Computed properties of RuWPt4Al8 (C2/m)

This crystal was built from RuPt2Al4 (R-3m; itself a constructed crystal) by replacing 50% of the Ru by W in an ordered pattern.

Method
Structure relaxed by r2SCAN in the program VASP. Relaxed separately: PBEsol (VASP), the machine-learned potential PET-OMat-S and OFR2 (VASP).

Computing times, on virtual CPUs of a shared Intel Xeon server
Method | k-points | One run
r2SCAN (VASP) | 8×8×5 | not given
r2SCAN (GPAW) | 8×8×5 | 9.9 min on 8 CPUs
PBEsol (VASP) | 8×8×5 | not given
OFR2 (VASP) | 8×8×5 | not given
PET-OMat-S | n/a | under 1 s on 1 CPU
One run is the wall time to compute the 14-atom cell from scratch, at fixed geometry with those k-points, plus any analysis of its bands, orbitals and charges, which differs between methods.

OFR2 is an orbital-free form of r2SCAN, made for metals, which takes the density's Laplacian in place of the kinetic energy density. The density of states is a broadened average over interpolated bands, and can be 20% or more from the value at the Fermi level itself.

Structure
data_RuWPt4Al8
_symmetry_space_group_name_H-M 'C2/m'
_symmetry_Int_Tables_number 12
_cell_length_a 13.938
_cell_length_b 4.23
_cell_length_c 7.403
_cell_angle_alpha 90
_cell_angle_beta 99.78
_cell_angle_gamma 90
loop_
_atom_site_label
_atom_site_fract_x
_atom_site_fract_y
_atom_site_fract_z
Al1 0.1943 0 0.0662
Al2 0.3084 0 0.4309
Al3 0.0679 0 0.6853
Al4 0.5731 0 0.2011
W1 0 0 0
Ru1 0 0.5 0.5
Pt1 0.3768 0 0.1224
Pt2 0.126 0 0.3794

Properties
Formation energy (eV/atom): r2SCAN gives −0.842, PBEsol gives −0.760, PET-OMat-S gives −0.759, OFR2 gives −0.772
Volume per atom (Å³): r2SCAN gives 15.36, PBEsol gives 15.28, PET-OMat-S gives 15.69, OFR2 gives 15.25
Bulk modulus (GPa): PET-OMat-S gives 157
Density of states within 0.4 eV of E_F (states/eV per atom): r2SCAN gives 0.45, PBEsol gives 0.49, OFR2 gives 0.48

It has no band gap in r2SCAN.

Stability
At 0 K, PET-OMat-S finds no imaginary vibration in a supercell of 28 atoms. Its r2SCAN energy of mixing from RuPt2Al4 and WPt2Al4 in the R-3m structure is +6 meV/atom.